Relaxed structures from a DFT study of the Ti vacancy on Si-terminated C49 TiSi2(021)

They can include metastable forms and reference structures, such as a clean host or a free molecule. Learned potentials proposed many of the starting structures, and made any amorphous part.

A slab (60 Si and 29 Ti atoms), relaxed in r2SCAN with the first 35 atoms held:
89
Lattice="8.8173 7.6398 0 -8.8173 7.6398 0 0 0 24" pbc="T T F"
Si -1.763 3.046 6.5
Si 1.764 3.046 6.5
Si -3.527 10.686 6.5
Si 0 10.686 6.5
Si 3.527 10.686 6.5
Si -7.054 7.56 6.866
Si -3.527 7.56 6.866
Si 0 7.56 6.866
Si 3.527 7.56 6.866
Si 7.054 7.56 6.866
Ti -3.527 4.977 7.518
Ti 0 4.977 7.518
Ti 3.527 4.976 7.518
Ti -1.763 12.616 7.518
Ti 1.763 12.616 7.518
Ti 0 1.678 7.794
Ti -5.29 9.318 7.794
Ti -1.763 9.318 7.794
Ti 1.763 9.318 7.794
Ti 5.29 9.318 7.794
Si -5.29 6.735 8.446
Si -1.764 6.735 8.446
Si 1.764 6.735 8.446
Si 5.29 6.735 8.446
Si 0 14.375 8.446
Si -1.763 3.609 8.812
Si 1.763 3.609 8.812
Si -3.527 11.248 8.812
Si 0 11.248 8.812
Si 3.527 11.248 8.812
Si -7.054 9.022 9.653
Si -3.527 9.022 9.653
Si 0 9.022 9.653
Si 3.527 9.022 9.653
Si 7.054 9.022 9.653
Si -3.526 5.894 10.039
Si -0.011 5.889 10.045
Si 3.522 5.891 10.028
Si -1.763 13.532 10.02
Si 1.771 13.535 10.01
Ti -3.523 3.324 10.67
Ti -0.006 3.31 10.676
Ti 3.517 3.321 10.668
Ti -1.751 10.956 10.681
Ti 1.766 10.964 10.651
Ti -0.004 0.035 10.923
Ti -5.302 7.666 10.993
Ti -1.764 7.668 11
Ti 1.771 7.665 11.001
Ti 5.303 7.66 10.983
Si -5.306 5.074 11.629
Si -1.774 5.075 11.648
Si 1.756 5.076 11.629
Si 5.296 5.068 11.638
Si 0.028 12.796 11.721
Si -1.773 1.938 11.993
Si 1.741 1.93 11.981
Si -3.537 9.637 12.003
Si 0.021 9.641 12.027
Si 3.538 9.641 11.994
Si -7.196 7.294 12.819
Si 7.165 7.303 12.828
Si -3.551 7.412 12.832
Si 0.007 7.412 12.843
Si 3.576 7.397 12.826
Si -1.733 11.869 13.118
Si 3.506 4.213 13.233
Si 1.768 11.828 13.178
Si -3.567 4.198 13.306
Si -0.014 4.204 13.291
Ti -0.016 1.572 13.82
Ti -5.359 9.219 13.803
Ti -1.776 9.241 13.841
Ti 1.838 9.21 13.83
Ti 5.299 9.24 13.819
Ti -5.339 6.047 14.122
Ti -1.771 6.049 14.12
Ti 1.767 6.024 14.108
Ti 5.362 5.989 14.138
Si -1.794 3.495 14.799
Si 1.79 3.47 14.786
Si -3.715 10.884 14.784
Si 3.416 11.161 14.814
Si -7.302 7.466 15.105
Si 7.252 7.543 15.114
Si 3.583 7.633 15.12
Si -3.583 7.71 15.125
Si 0.019 7.766 15.137
Si -1.665 11.694 15.443

A slab (60 Si and 29 Ti atoms), relaxed in r2SCAN with the first 35 atoms held:
89
Lattice="8.8173 7.6398 0 -8.8173 7.6398 0 0 0 24" pbc="T T F"
Si -1.763 3.046 6.5
Si 1.764 3.046 6.5
Si -3.527 10.686 6.5
Si 0 10.686 6.5
Si 3.527 10.686 6.5
Si -7.054 7.56 6.866
Si -3.527 7.56 6.866
Si 0 7.56 6.866
Si 3.527 7.56 6.866
Si 7.054 7.56 6.866
Ti -3.527 4.977 7.518
Ti 0 4.977 7.518
Ti 3.527 4.976 7.518
Ti -1.763 12.616 7.518
Ti 1.763 12.616 7.518
Ti 0 1.678 7.794
Ti -5.29 9.318 7.794
Ti -1.763 9.318 7.794
Ti 1.763 9.318 7.794
Ti 5.29 9.318 7.794
Si -5.29 6.735 8.446
Si -1.764 6.735 8.446
Si 1.764 6.735 8.446
Si 5.29 6.735 8.446
Si 0 14.375 8.446
Si -1.763 3.609 8.812
Si 1.763 3.609 8.812
Si -3.527 11.248 8.812
Si 0 11.248 8.812
Si 3.527 11.248 8.812
Si -7.054 9.022 9.653
Si -3.527 9.022 9.653
Si 0 9.022 9.653
Si 3.527 9.022 9.653
Si 7.054 9.022 9.653
Si -3.533 5.898 10.044
Si -0.005 5.9 10.017
Si 3.527 5.903 10.003
Si -1.757 13.531 10.017
Si 1.762 13.531 10.041
Ti -3.536 3.316 10.69
Ti -0.006 3.334 10.669
Ti 3.524 3.349 10.693
Ti 1.771 10.949 10.683
Ti -1.756 10.963 10.673
Ti 5.276 7.671 10.948
Ti -5.302 7.66 10.991
Ti -1.738 7.664 11.008
Ti 1.801 7.659 10.99
Ti 8.794 7.659 11.001
Si -5.298 5.081 11.644
Si -1.772 5.093 11.631
Si 1.723 5.149 11.648
Si 0.004 12.714 11.634
Si 5.319 5.162 11.651
Si -1.756 1.958 11.974
Si 1.737 1.983 11.978
Si 3.526 9.514 12.006
Si -3.527 9.627 11.98
Si 0.026 9.569 11.995
Si 6.916 7.335 12.828
Si -7.091 7.422 12.834
Si -3.529 7.43 12.831
Si 0.168 7.296 12.873
Si 3.626 7.202 12.958
Si 3.526 4.151 13.093
Si 0.016 4.269 13.243
Si -1.786 11.861 13.231
Si -3.529 4.255 13.296
Si 1.743 11.853 13.292
Ti -0.047 1.667 13.828
Ti -5.323 9.245 13.792
Ti -1.735 9.265 13.778
Ti 5.316 9.308 13.784
Ti 1.782 9.242 13.873
Ti -5.31 6.081 14.123
Ti -1.751 6.106 14.135
Ti -0.051 13.697 14.121
Si 1.747 3.421 14.794
Si -1.726 3.562 14.781
Si -3.468 10.922 14.818
Si -0.055 11.143 14.78
Si 3.519 11.172 14.794
Si 6.713 7.456 15.122
Si 0.138 7.593 15.139
Si -7.128 7.744 15.126
Si -3.512 7.784 15.118
Ti 3.638 4.984 15.311
Si 4.174 7.5 15.256

A slab (84 Si and 42 Ti atoms), relaxed in r2SCAN with the first 49 atoms held:
126
Lattice="12.3443 7.6398 0 -12.3443 7.6398 0 0 0 24" pbc="T T F"
Si -1.764 3.046 6.5
Si 1.763 3.046 6.5
Si -7.054 10.686 6.5
Si -3.527 10.686 6.5
Si 0 10.686 6.5
Si 3.527 10.686 6.5
Si 7.054 10.686 6.5
Si -10.581 7.56 6.866
Si -7.054 7.56 6.866
Si -3.527 7.56 6.866
Si 0 7.56 6.866
Si 3.527 7.56 6.866
Si 7.054 7.56 6.866
Si 10.581 7.56 6.866
Ti -7.054 4.976 7.518
Ti -3.527 4.976 7.518
Ti 0 4.976 7.518
Ti 3.527 4.976 7.518
Ti 7.054 4.976 7.518
Ti -1.764 12.616 7.518
Ti 1.763 12.616 7.518
Ti 0 1.678 7.794
Ti -8.817 9.318 7.794
Ti -5.29 9.318 7.794
Ti -1.764 9.318 7.794
Ti 1.764 9.318 7.794
Ti 5.29 9.318 7.794
Ti 8.817 9.318 7.794
Si -8.817 6.735 8.446
Si -5.29 6.735 8.446
Si -1.764 6.735 8.446
Si 1.764 6.735 8.446
Si 5.29 6.735 8.446
Si 8.817 6.735 8.446
Si 0 14.375 8.446
Si -5.29 3.609 8.812
Si -1.764 3.609 8.812
Si 1.763 3.609 8.812
Si 5.29 3.609 8.812
Si -3.527 11.248 8.812
Si 0 11.248 8.812
Si 3.527 11.248 8.812
Si -1.764 1.382 9.653
Si 1.764 1.382 9.653
Si -7.054 9.022 9.653
Si -3.527 9.022 9.653
Si 0 9.022 9.653
Si 3.527 9.022 9.653
Si 7.054 9.022 9.653
Si -7.054 5.89 10.038
Si -3.527 5.89 10.038
Si 0 5.89 10.038
Si 3.527 5.89 10.038
Si 7.054 5.89 10.038
Si -1.764 13.53 10.038
Si 1.763 13.53 10.038
Ti -3.527 3.319 10.665
Ti 0 3.319 10.665
Ti 3.527 3.319 10.665
Ti -5.29 10.959 10.665
Ti -1.764 10.959 10.665
Ti 1.763 10.959 10.665
Ti 5.29 10.959 10.665
Ti 0 0.026 10.983
Ti -8.817 7.666 10.983
Ti -5.29 7.666 10.983
Ti -1.764 7.666 10.983
Ti 1.763 7.666 10.983
Ti 5.29 7.666 10.983
Ti 8.817 7.666 10.983
Si -5.29 5.083 11.627
Si -1.764 5.083 11.627
Si 1.763 5.083 11.627
Si 5.29 5.083 11.627
Si -3.527 12.723 11.627
Si 0 12.723 11.627
Si 3.527 12.723 11.627
Si -1.764 2.007 12.002
Si 1.763 2.007 12.002
Si -7.054 9.647 12.002
Si -3.527 9.647 12.002
Si 0 9.647 12.002
Si 3.527 9.647 12.002
Si 7.054 9.647 12.002
Si -10.581 7.429 12.827
Si -7.054 7.429 12.827
Si -3.527 7.429 12.827
Si 0 7.429 12.827
Si 3.527 7.429 12.827
Si 7.054 7.429 12.827
Si 10.581 7.429 12.827
Si -3.527 4.196 13.286
Si 0 4.196 13.286
Si 3.527 4.196 13.286
Si -5.29 11.836 13.286
Si -1.764 11.836 13.286
Si 1.763 11.836 13.286
Si 5.29 11.836 13.286
Ti 0 1.595 13.836
Ti -8.817 9.235 13.836
Ti -5.29 9.235 13.836
Ti -1.764 9.235 13.836
Ti 1.763 9.235 13.836
Ti 5.29 9.235 13.836
Ti 8.817 9.235 13.836
Ti -8.817 6.017 14.097
Ti -5.29 6.017 14.097
Ti -1.764 6.017 14.097
Ti 1.763 6.017 14.097
Ti 5.29 6.017 14.097
Ti 8.817 6.017 14.097
Ti 0 13.656 14.097
Si -5.29 3.49 14.814
Si -1.764 3.49 14.814
Si 1.763 3.49 14.814
Si 5.29 3.49 14.814
Si -3.527 11.13 14.814
Si 0 11.13 14.814
Si 3.527 11.13 14.814
Si -10.581 7.667 15.125
Si -7.054 7.667 15.125
Si -3.527 7.667 15.125
Si 0 7.667 15.125
Si 3.527 7.667 15.125
Si 7.054 7.667 15.125
Si 10.581 7.667 15.125

A slab (84 Si and 41 Ti atoms), relaxed in r2SCAN with the first 49 atoms held:
125
Lattice="12.3443 7.6398 0 -12.3443 7.6398 0 0 0 24" pbc="T T F"
Si -1.764 3.046 6.5
Si 1.763 3.046 6.5
Si -7.054 10.686 6.5
Si -3.527 10.686 6.5
Si 0 10.686 6.5
Si 3.527 10.686 6.5
Si 7.054 10.686 6.5
Si -10.581 7.56 6.866
Si -7.054 7.56 6.866
Si -3.527 7.56 6.866
Si 0 7.56 6.866
Si 3.527 7.56 6.866
Si 7.054 7.56 6.866
Si 10.581 7.56 6.866
Ti -7.054 4.976 7.518
Ti -3.527 4.976 7.518
Ti 0 4.976 7.518
Ti 3.527 4.976 7.518
Ti 7.054 4.976 7.518
Ti -1.764 12.616 7.518
Ti 1.763 12.616 7.518
Ti 0 1.678 7.794
Ti -8.817 9.318 7.794
Ti -5.29 9.318 7.794
Ti -1.764 9.318 7.794
Ti 1.764 9.318 7.794
Ti 5.29 9.318 7.794
Ti 8.817 9.318 7.794
Si -8.817 6.735 8.446
Si -5.29 6.735 8.446
Si -1.764 6.735 8.446
Si 1.764 6.735 8.446
Si 5.29 6.735 8.446
Si 8.817 6.735 8.446
Si 0 14.375 8.446
Si -5.29 3.609 8.812
Si -1.764 3.609 8.812
Si 1.763 3.609 8.812
Si 5.29 3.609 8.812
Si -3.527 11.248 8.812
Si 0 11.248 8.812
Si 3.527 11.248 8.812
Si -1.764 1.382 9.653
Si 1.764 1.382 9.653
Si -7.054 9.022 9.653
Si -3.527 9.022 9.653
Si 0 9.022 9.653
Si 3.527 9.022 9.653
Si 7.054 9.022 9.653
Si -7.055 5.88 10.042
Si -3.529 5.886 10.036
Si 0.001 5.896 10.036
Si 3.519 5.906 10.038
Si 7.054 5.905 10.015
Si -1.748 13.541 10.029
Si 1.767 13.527 10.041
Ti -3.527 3.317 10.666
Ti -0.001 3.318 10.662
Ti 3.539 3.343 10.69
Ti 5.294 10.938 10.683
Ti -5.298 10.974 10.666
Ti -1.766 10.965 10.668
Ti 1.766 10.953 10.671
Ti 0.004 0.034 10.987
Ti -8.816 7.666 10.993
Ti -5.29 7.661 10.992
Ti -1.766 7.673 10.983
Ti 1.781 7.672 11.006
Ti 5.271 7.676 10.981
Ti 8.806 7.675 10.995
Si -5.292 5.071 11.627
Si -1.766 5.083 11.621
Si 1.749 5.094 11.616
Si 5.29 5.16 11.648
Si -3.496 12.745 11.581
Si 0.003 12.725 11.63
Si 3.529 12.708 11.632
Si -1.765 2.016 12.007
Si 1.772 2.015 12.007
Si -7.06 9.604 11.978
Si -3.52 9.622 11.987
Si 3.524 9.557 12
Si 7.072 9.573 12.006
Si -0.014 9.652 11.99
Si -10.573 7.437 12.838
Si -7.061 7.416 12.84
Si -3.522 7.416 12.828
Si -0.008 7.443 12.817
Si 10.589 7.44 12.826
Si 6.915 7.316 12.866
Si 3.604 7.405 13.053
Si -5.243 11.832 13.129
Si -3.517 4.189 13.271
Si -0.012 4.191 13.279
Si 3.538 4.331 13.275
Si -1.767 11.842 13.319
Si 1.766 11.836 13.272
Si 5.294 11.84 13.273
Ti 0.003 1.602 13.839
Ti -5.277 9.258 13.819
Ti 1.743 9.269 13.798
Ti 5.319 9.27 13.832
Ti -1.753 9.235 13.854
Ti 8.82 9.214 13.867
Ti -8.81 9.294 13.876
Ti 1.681 6.014 14.043
Ti 8.852 6.041 14.01
Ti -8.815 6.017 14.099
Ti -5.285 6.022 14.093
Ti -1.751 6.02 14.09
Ti 0.008 13.665 14.096
Si 5.371 3.504 14.697
Si -5.279 3.497 14.791
Si -1.775 3.495 14.815
Si 1.787 3.531 14.778
Si -3.605 11.103 14.778
Si 0.012 11.12 14.796
Si 3.524 11.077 14.77
Si -10.562 7.689 15.133
Si -7.05 7.677 15.138
Si -3.525 7.663 15.125
Si 0.052 7.69 15.122
Si 10.599 7.669 15.13
Si 6.942 7.641 15.182
Si 6.845 5.218 15.339

A slab (84 Si and 41 Ti atoms), relaxed in r2SCAN with the first 49 atoms held:
125
Lattice="12.3443 7.6398 0 -12.3443 7.6398 0 0 0 24" pbc="T T F"
Si -1.764 3.046 6.5
Si 1.763 3.046 6.5
Si -7.054 10.686 6.5
Si -3.527 10.686 6.5
Si 0 10.686 6.5
Si 3.527 10.686 6.5
Si 7.054 10.686 6.5
Si -10.581 7.56 6.866
Si -7.054 7.56 6.866
Si -3.527 7.56 6.866
Si 0 7.56 6.866
Si 3.527 7.56 6.866
Si 7.054 7.56 6.866
Si 10.581 7.56 6.866
Ti -7.054 4.976 7.518
Ti -3.527 4.976 7.518
Ti 0 4.976 7.518
Ti 3.527 4.976 7.518
Ti 7.054 4.976 7.518
Ti -1.764 12.616 7.518
Ti 1.763 12.616 7.518
Ti 0 1.678 7.794
Ti -8.817 9.318 7.794
Ti -5.29 9.318 7.794
Ti -1.764 9.318 7.794
Ti 1.764 9.318 7.794
Ti 5.29 9.318 7.794
Ti 8.817 9.318 7.794
Si -8.817 6.735 8.446
Si -5.29 6.735 8.446
Si -1.764 6.735 8.446
Si 1.764 6.735 8.446
Si 5.29 6.735 8.446
Si 8.817 6.735 8.446
Si 0 14.375 8.446
Si -5.29 3.609 8.812
Si -1.764 3.609 8.812
Si 1.763 3.609 8.812
Si 5.29 3.609 8.812
Si -3.527 11.248 8.812
Si 0 11.248 8.812
Si 3.527 11.248 8.812
Si -1.764 1.382 9.653
Si 1.764 1.382 9.653
Si -7.054 9.022 9.653
Si -3.527 9.022 9.653
Si 0 9.022 9.653
Si 3.527 9.022 9.653
Si 7.054 9.022 9.653
Si -7.058 5.888 10.043
Si -3.529 5.883 10.045
Si -0.003 5.887 10.035
Si 3.523 5.895 10.027
Si 7.055 5.895 10.022
Si -1.759 13.531 10.011
Si 1.762 13.534 10.038
Ti -1.761 10.964 10.648
Ti -3.531 3.306 10.674
Ti -0.004 3.318 10.665
Ti 3.522 3.319 10.669
Ti -5.279 10.962 10.679
Ti 1.766 10.961 10.669
Ti 5.291 10.96 10.669
Ti 8.818 7.678 10.932
Ti -0.02 0.026 10.987
Ti -8.822 7.666 10.992
Ti -5.287 7.671 10.994
Ti -1.764 7.669 10.991
Ti 1.777 7.659 10.986
Ti 5.301 7.665 10.989
Si -5.293 5.077 11.639
Si -1.762 5.073 11.634
Si 1.76 5.079 11.621
Si 5.296 5.077 11.636
Si -0.015 12.715 11.628
Si 3.516 12.717 11.636
Si -3.499 12.803 11.728
Si -1.77 1.944 11.999
Si 1.744 1.994 11.99
Si -7.055 9.636 12
Si -3.51 9.649 12.026
Si 0.01 9.649 11.994
Si 3.529 9.64 12.006
Si 7.046 9.578 11.997
Si 7.167 7.307 12.832
Si 10.457 7.317 12.827
Si -10.617 7.406 12.821
Si -7.058 7.417 12.834
Si -3.522 7.426 12.844
Si 0.015 7.414 12.817
Si 3.561 7.412 12.836
Si -5.268 11.874 13.121
Si 3.515 4.218 13.239
Si -1.759 11.832 13.176
Si -3.531 4.193 13.287
Si -0.001 4.193 13.278
Si 1.726 11.83 13.308
Si 5.277 11.846 13.287
Ti -0.018 1.601 13.819
Ti -8.863 9.224 13.816
Ti -1.699 9.218 13.827
Ti 1.767 9.227 13.834
Ti 5.293 9.25 13.829
Ti 8.806 9.203 13.831
Ti -5.3 9.247 13.85
Ti -8.837 6.032 14.099
Ti -5.278 6.038 14.111
Ti -1.777 6.016 14.096
Ti 1.78 6.015 14.098
Ti 5.347 6.008 14.134
Ti -0.046 13.675 14.125
Si 5.115 3.272 14.803
Si -5.312 3.489 14.795
Si -1.751 3.472 14.794
Si 1.784 3.469 14.784
Si 3.514 11.126 14.805
Si -0.113 11.162 14.819
Si 10.378 7.492 15.115
Si 0.005 7.642 15.113
Si 7.222 7.559 15.115
Si -10.634 7.662 15.119
Si -7.067 7.702 15.128
Si 3.567 7.653 15.131
Si -3.506 7.767 15.141
Si -5.177 11.732 15.45

A slab (84 Si and 41 Ti atoms), relaxed in r2SCAN with the first 49 atoms held:
125
Lattice="12.3443 7.6398 0 -12.3443 7.6398 0 0 0 24" pbc="T T F"
Si -1.764 3.046 6.5
Si 1.763 3.046 6.5
Si -7.054 10.686 6.5
Si -3.527 10.686 6.5
Si 0 10.686 6.5
Si 3.527 10.686 6.5
Si 7.054 10.686 6.5
Si -10.581 7.56 6.866
Si -7.054 7.56 6.866
Si -3.527 7.56 6.866
Si 0 7.56 6.866
Si 3.527 7.56 6.866
Si 7.054 7.56 6.866
Si 10.581 7.56 6.866
Ti -7.054 4.976 7.518
Ti -3.527 4.976 7.518
Ti 0 4.976 7.518
Ti 3.527 4.976 7.518
Ti 7.054 4.976 7.518
Ti -1.764 12.616 7.518
Ti 1.763 12.616 7.518
Ti 0 1.678 7.794
Ti -8.817 9.318 7.794
Ti -5.29 9.318 7.794
Ti -1.764 9.318 7.794
Ti 1.764 9.318 7.794
Ti 5.29 9.318 7.794
Ti 8.817 9.318 7.794
Si -8.817 6.735 8.446
Si -5.29 6.735 8.446
Si -1.764 6.735 8.446
Si 1.764 6.735 8.446
Si 5.29 6.735 8.446
Si 8.817 6.735 8.446
Si 0 14.375 8.446
Si -5.29 3.609 8.812
Si -1.764 3.609 8.812
Si 1.763 3.609 8.812
Si 5.29 3.609 8.812
Si -3.527 11.248 8.812
Si 0 11.248 8.812
Si 3.527 11.248 8.812
Si -1.764 1.382 9.653
Si 1.764 1.382 9.653
Si -7.054 9.022 9.653
Si -3.527 9.022 9.653
Si 0 9.022 9.653
Si 3.527 9.022 9.653
Si 7.054 9.022 9.653
Si -7.054 5.886 10.039
Si -3.528 5.891 10.038
Si 0.005 5.892 10.042
Si 3.525 5.888 10.023
Si 7.056 5.888 10.022
Si -1.768 13.532 10.042
Si 1.764 13.531 10.038
Ti -3.528 3.319 10.667
Ti -0.004 3.321 10.666
Ti 3.535 3.331 10.677
Ti 5.29 10.945 10.674
Ti -5.299 10.971 10.677
Ti -1.76 10.961 10.666
Ti 1.764 10.959 10.667
Ti 5.29 7.669 10.929
Ti -0.011 0.026 10.989
Ti -8.819 7.661 10.982
Ti -5.289 7.661 10.982
Ti -1.753 7.666 10.989
Ti 1.78 7.663 10.999
Ti 8.801 7.663 10.999
Si -5.291 5.076 11.632
Si -1.764 5.085 11.628
Si 1.77 5.086 11.63
Si -3.534 12.726 11.63
Si 0 12.725 11.628
Si 3.528 12.716 11.632
Si 5.29 5.141 11.68
Si -1.769 2.011 12.005
Si 1.759 2.02 11.997
Si -7.054 9.629 12.002
Si 3.527 9.586 11.995
Si 7.054 9.586 11.995
Si -3.523 9.66 11.997
Si 0.005 9.651 12.004
Si 3.648 7.324 12.831
Si 6.933 7.323 12.83
Si -10.584 7.436 12.824
Si -7.054 7.413 12.826
Si -3.524 7.435 12.824
Si 0.021 7.431 12.833
Si 10.559 7.432 12.833
Si -3.521 4.201 13.279
Si 0.007 4.211 13.285
Si 3.553 4.211 13.287
Si 1.758 11.841 13.279
Si 5.29 11.84 13.292
Si -5.317 11.85 13.287
Si -1.771 11.851 13.285
Ti -0.006 1.603 13.833
Ti -8.835 9.237 13.812
Ti -5.273 9.237 13.812
Ti -1.758 9.243 13.833
Ti 1.786 9.25 13.829
Ti 5.29 9.219 13.811
Ti 8.794 9.249 13.828
Ti -8.818 6.027 14.106
Ti -5.29 6.027 14.106
Ti -1.753 6.032 14.105
Ti 1.8 6.041 14.123
Ti 8.781 6.042 14.123
Ti -0.011 13.672 14.105
Si 5.29 3.392 14.802
Si -5.271 3.472 14.792
Si -1.762 3.49 14.802
Si 1.772 3.517 14.793
Si -0.001 11.131 14.802
Si 3.507 11.113 14.792
Si -3.535 11.158 14.793
Si 3.847 7.416 15.119
Si 6.734 7.417 15.119
Si -10.586 7.671 15.12
Si -7.054 7.704 15.122
Si -3.522 7.671 15.121
Si 0.045 7.682 15.128
Si 10.535 7.682 15.127

A slab (84 Si and 41 Ti atoms), relaxed in r2SCAN with the first 49 atoms held:
125
Lattice="12.3443 7.6398 0 -12.3443 7.6398 0 0 0 24" pbc="T T F"
Si -1.764 3.046 6.5
Si 1.763 3.046 6.5
Si -7.054 10.686 6.5
Si -3.527 10.686 6.5
Si 0 10.686 6.5
Si 3.527 10.686 6.5
Si 7.054 10.686 6.5
Si -10.581 7.56 6.866
Si -7.054 7.56 6.866
Si -3.527 7.56 6.866
Si 0 7.56 6.866
Si 3.527 7.56 6.866
Si 7.054 7.56 6.866
Si 10.581 7.56 6.866
Ti -7.054 4.976 7.518
Ti -3.527 4.976 7.518
Ti 0 4.976 7.518
Ti 3.527 4.976 7.518
Ti 7.054 4.976 7.518
Ti -1.764 12.616 7.518
Ti 1.763 12.616 7.518
Ti 0 1.678 7.794
Ti -8.817 9.318 7.794
Ti -5.29 9.318 7.794
Ti -1.764 9.318 7.794
Ti 1.764 9.318 7.794
Ti 5.29 9.318 7.794
Ti 8.817 9.318 7.794
Si -8.817 6.735 8.446
Si -5.29 6.735 8.446
Si -1.764 6.735 8.446
Si 1.764 6.735 8.446
Si 5.29 6.735 8.446
Si 8.817 6.735 8.446
Si 0 14.375 8.446
Si -5.29 3.609 8.812
Si -1.764 3.609 8.812
Si 1.763 3.609 8.812
Si 5.29 3.609 8.812
Si -3.527 11.248 8.812
Si 0 11.248 8.812
Si 3.527 11.248 8.812
Si -1.764 1.382 9.653
Si 1.764 1.382 9.653
Si -7.054 9.022 9.653
Si -3.527 9.022 9.653
Si 0 9.022 9.653
Si 3.527 9.022 9.653
Si 7.054 9.022 9.653
Si -7.048 5.902 10.04
Si -0.01 5.896 10.049
Si 3.507 5.905 10.021
Si 7.049 5.895 10.023
Si -1.76 13.544 10.026
Si 1.769 13.532 10.03
Si -3.523 5.899 10.06
Ti -1.748 10.972 10.649
Ti -3.525 3.316 10.663
Ti 0 3.309 10.659
Ti 3.519 3.319 10.655
Ti -5.28 10.941 10.677
Ti 1.752 10.945 10.686
Ti 5.293 10.97 10.665
Ti -0.002 0.022 10.99
Ti -8.818 7.672 10.981
Ti -5.265 7.68 11.015
Ti -1.774 7.673 11.03
Ti 1.746 7.68 11.014
Ti 5.295 7.67 10.973
Ti 8.806 7.666 10.974
Si -5.282 5.091 11.63
Si -1.759 5.069 11.633
Si 1.759 5.073 11.613
Si 5.258 5.098 11.59
Si -3.512 12.724 11.636
Si 0.013 12.706 11.634
Si 3.506 12.717 11.645
Si -1.769 2.005 12.003
Si 1.762 2.002 12.004
Si -7.079 9.63 11.972
Si -3.449 9.585 11.996
Si 3.552 9.647 11.983
Si 7.056 9.65 11.998
Si -0.072 9.629 12.053
Si -10.58 7.419 12.824
Si -7.064 7.426 12.82
Si 3.553 7.433 12.815
Si 7.045 7.435 12.835
Si 10.55 7.421 12.821
Si -0.013 7.423 12.922
Si -3.498 7.497 13.09
Si -5.345 11.909 13.102
Si 3.525 4.199 13.225
Si -1.792 11.931 13.167
Si -3.524 4.208 13.285
Si 0.017 4.167 13.27
Si 1.749 11.865 13.259
Si 5.279 11.851 13.282
Ti -0.012 1.592 13.843
Ti 8.807 9.238 13.839
Ti -5.34 9.289 13.764
Ti 1.856 9.252 13.834
Ti 5.296 9.258 13.845
Ti -8.81 9.247 13.862
Ti 1.84 5.995 14.04
Ti -1.699 5.95 14.066
Ti -8.814 6.045 14.104
Ti -5.339 6.011 14.052
Ti 5.282 6.013 14.063
Ti 8.76 6.016 14.116
Ti -0.015 13.718 14.052
Si -2.899 10.118 14.377
Si -0.632 9.415 14.579
Si 5.303 3.438 14.813
Si -5.293 3.522 14.806
Si -1.766 3.474 14.805
Si 1.811 3.488 14.797
Si 3.495 11.171 14.803
Si -10.586 7.681 15.123
Si -6.99 7.698 15.12
Si 3.565 7.657 15.119
Si 7.044 7.698 15.136
Si 10.552 7.657 15.123
Si 0.167 7.408 15.32
Si -4.693 11.466 15.35

A slab (84 Si and 41 Ti atoms), relaxed in r2SCAN with the first 49 atoms held:
125
Lattice="12.3443 7.6398 0 -12.3443 7.6398 0 0 0 24" pbc="T T F"
Si -1.764 3.046 6.5
Si 1.763 3.046 6.5
Si -7.054 10.686 6.5
Si -3.527 10.686 6.5
Si 0 10.686 6.5
Si 3.527 10.686 6.5
Si 7.054 10.686 6.5
Si -10.581 7.56 6.866
Si -7.054 7.56 6.866
Si -3.527 7.56 6.866
Si 0 7.56 6.866
Si 3.527 7.56 6.866
Si 7.054 7.56 6.866
Si 10.581 7.56 6.866
Ti -7.054 4.976 7.518
Ti -3.527 4.976 7.518
Ti 0 4.976 7.518
Ti 3.527 4.976 7.518
Ti 7.054 4.976 7.518
Ti -1.764 12.616 7.518
Ti 1.763 12.616 7.518
Ti 0 1.678 7.794
Ti -8.817 9.318 7.794
Ti -5.29 9.318 7.794
Ti -1.764 9.318 7.794
Ti 1.764 9.318 7.794
Ti 5.29 9.318 7.794
Ti 8.817 9.318 7.794
Si -8.817 6.735 8.446
Si -5.29 6.735 8.446
Si -1.764 6.735 8.446
Si 1.764 6.735 8.446
Si 5.29 6.735 8.446
Si 8.817 6.735 8.446
Si 0 14.375 8.446
Si -5.29 3.609 8.812
Si -1.764 3.609 8.812
Si 1.763 3.609 8.812
Si 5.29 3.609 8.812
Si -3.527 11.248 8.812
Si 0 11.248 8.812
Si 3.527 11.248 8.812
Si -1.764 1.382 9.653
Si 1.764 1.382 9.653
Si -7.054 9.022 9.653
Si -3.527 9.022 9.653
Si 0 9.022 9.653
Si 3.527 9.022 9.653
Si 7.054 9.022 9.653
Si 0.003 5.894 10.039
Si 3.526 5.887 10.028
Si 7.055 5.904 10.029
Si -1.761 13.526 10.026
Si 1.764 13.534 10.038
Si -7.053 5.89 10.052
Si -3.529 5.891 10.05
Ti -3.528 3.322 10.667
Ti -0.002 3.325 10.664
Ti 3.543 3.299 10.687
Ti -1.779 10.935 10.682
Ti -5.295 10.971 10.659
Ti 1.766 10.962 10.661
Ti 5.293 10.957 10.664
Ti -0.008 0.026 10.968
Ti -8.805 7.678 11.019
Ti -5.294 7.667 10.99
Ti -1.771 7.679 11.011
Ti 1.772 7.665 10.969
Ti 5.285 7.666 10.976
Ti 8.826 7.664 10.977
Si -5.291 5.077 11.643
Si -1.761 5.08 11.628
Si 1.793 5.07 11.64
Si 5.296 5.07 11.641
Si -3.535 12.707 11.645
Si -0.027 12.708 11.632
Si 3.526 12.716 11.623
Si -1.766 2.011 12
Si 1.734 1.994 11.98
Si -6.971 9.623 12.039
Si -3.613 9.598 12.022
Si 0.027 9.633 11.98
Si 3.53 9.65 12
Si 7.056 9.652 12
Si -10.622 7.412 12.818
Si 0.037 7.41 12.819
Si 3.529 7.426 12.814
Si 7.058 7.425 12.805
Si 10.583 7.429 12.816
Si -7.027 7.415 12.909
Si -3.55 7.383 12.86
Si -5.276 11.912 13.188
Si -1.766 11.85 13.242
Si -3.517 4.2 13.292
Si 0.021 4.191 13.278
Si 3.545 4.215 13.253
Si 1.735 11.817 13.274
Si 5.284 11.832 13.284
Ti -0.011 1.599 13.839
Ti -8.922 9.231 13.813
Ti -1.672 9.219 13.806
Ti 1.774 9.232 13.835
Ti 5.295 9.25 13.835
Ti 8.819 9.25 13.838
Ti 5.304 6.072 14.046
Ti 8.814 6.07 14.05
Ti -8.885 5.999 14.06
Ti -5.28 6.008 14.133
Ti -1.713 6.015 14.078
Ti 1.787 6.01 14.103
Ti -0.022 13.642 14.099
Si -6.441 9.529 14.516
Si -4.106 9.838 14.467
Si -5.289 3.476 14.808
Si -1.742 3.497 14.807
Si 1.805 3.495 14.795
Si -0.041 11.124 14.797
Si 3.505 11.126 14.797
Si -10.625 7.651 15.123
Si 0.036 7.655 15.124
Si 3.552 7.67 15.116
Si 7.059 7.682 15.112
Si 10.556 7.669 15.118
Si -3.421 7.596 15.2
Si -7.217 7.472 15.281
